Relaxed structures: P4/mmm MnPt(001) on Fm-3m Ag(100)

1 cell of MnPt(001) on 2 of Ag(100), with [1-10] along [001]; the film is strained by +2.2% and +2.2% in the plane and −2.4% along its normal. The learned potential PET-MAD placed the film on the substrate, for up to three pairs of terminations. DFT then relaxed up to 6 Å on each side of the interface, with the rest of the substrate held and the rest of the film rigid, and the same atoms of each slab alone.

The interface (12 Ag, 8 Mn and 8 Pt atoms), relaxed in r2SCAN+rVV10:
28
Lattice="2.8869 2.8869 0 -2.8869 2.8869 0 0 0 38.4" pbc="T T F"
Ag 1.441 1.445 6.923
Ag 1.441 4.332 6.923
Ag -0.002 2.887 8.93
Ag 2.885 2.887 8.93
Ag -1.443 1.445 10.976
Ag 1.444 1.445 10.976
Ag 0.001 0.001 13.001
Ag 0.001 2.888 13.001
Ag -1.442 1.443 15.019
Ag -1.442 4.33 15.02
Ag 0.001 2.885 17.063
Ag 0.001 5.772 17.063
Mn -1.443 4.327 19.023
Mn 1.444 4.327 19.023
Pt 0 2.884 20.779
Pt 0 5.771 20.779
Mn -1.444 4.327 22.593
Mn 1.443 4.327 22.593
Pt 0 2.884 24.364
Pt 0 5.771 24.364
Mn -1.444 4.327 26.145
Mn 1.443 4.327 26.145
Pt 0 2.884 27.926
Pt 0 5.771 27.926
Mn -1.444 4.327 29.706
Mn 1.443 4.327 29.706
Pt 0 2.884 31.487
Pt 0 5.771 31.487

The strained slab of P4/mmm MnPt(001) alone (8 Mn and 8 Pt atoms), relaxed in r2SCAN+rVV10:
16
Lattice="2.8869 2.8869 0 -2.8869 2.8869 0 0 0 25.6" pbc="T T F"
Mn -1.444 4.327 6.564
Mn 1.443 4.327 6.564
Pt 0 2.883 8.304
Pt 0 5.77 8.304
Mn -1.444 4.327 10.132
Mn 1.443 4.327 10.132
Pt 0 2.883 11.91
Pt 0 5.77 11.91
Mn -1.444 4.327 13.69
Mn 1.443 4.327 13.69
Pt 0 2.883 15.471
Pt 0 5.77 15.471
Mn -1.444 4.327 17.252
Mn 1.443 4.327 17.252
Pt 0 2.883 19.033
Pt 0 5.77 19.033

The interface (12 Ag, 8 Mn and 8 Pt atoms), relaxed in r2SCAN+rVV10:
28
Lattice="2.8869 2.8869 0 -2.8869 2.8869 0 0 0 38.4" pbc="T T F"
Ag 1.441 1.445 6.88
Ag 1.441 4.332 6.88
Ag -0.002 2.887 8.888
Ag 2.885 2.887 8.888
Ag -1.443 1.445 10.934
Ag 1.444 1.445 10.934
Ag -2.886 2.886 12.976
Ag 0 2.886 12.977
Ag -1.442 4.327 15.003
Ag 1.445 4.327 15.004
Ag 0.003 2.879 17.054
Ag 0.003 5.766 17.054
Pt -1.44 4.32 19.061
Pt 1.447 4.32 19.061
Mn 0.004 2.876 20.756
Mn 0.004 5.762 20.756
Pt -1.44 4.318 22.586
Pt 1.447 4.318 22.587
Mn 0.004 2.875 24.358
Mn 0.004 5.762 24.358
Pt -1.44 4.318 26.138
Pt 1.447 4.318 26.138
Mn 0.004 2.875 27.919
Mn 0.004 5.762 27.919
Pt -1.44 4.318 29.7
Pt 1.447 4.318 29.7
Mn 0.004 2.875 31.481
Mn 0.004 5.762 31.481

The strained slab of P4/mmm MnPt(001) alone (8 Mn and 8 Pt atoms), relaxed in r2SCAN+rVV10:
16
Lattice="2.8869 2.8869 0 -2.8869 2.8869 0 0 0 25.6" pbc="T T F"
Pt -1.439 4.316 6.668
Pt 1.448 4.316 6.668
Mn 0.004 2.873 8.28
Mn 0.004 5.76 8.28
Pt -1.439 4.316 10.151
Pt 1.448 4.316 10.151
Mn 0.004 2.873 11.91
Mn 0.004 5.76 11.91
Pt -1.439 4.316 13.69
Pt 1.448 4.316 13.69
Mn 0.004 2.873 15.471
Mn 0.004 5.76 15.471
Pt -1.439 4.316 17.252
Pt 1.448 4.316 17.252
Mn 0.004 2.873 19.033
Mn 0.004 5.76 19.033
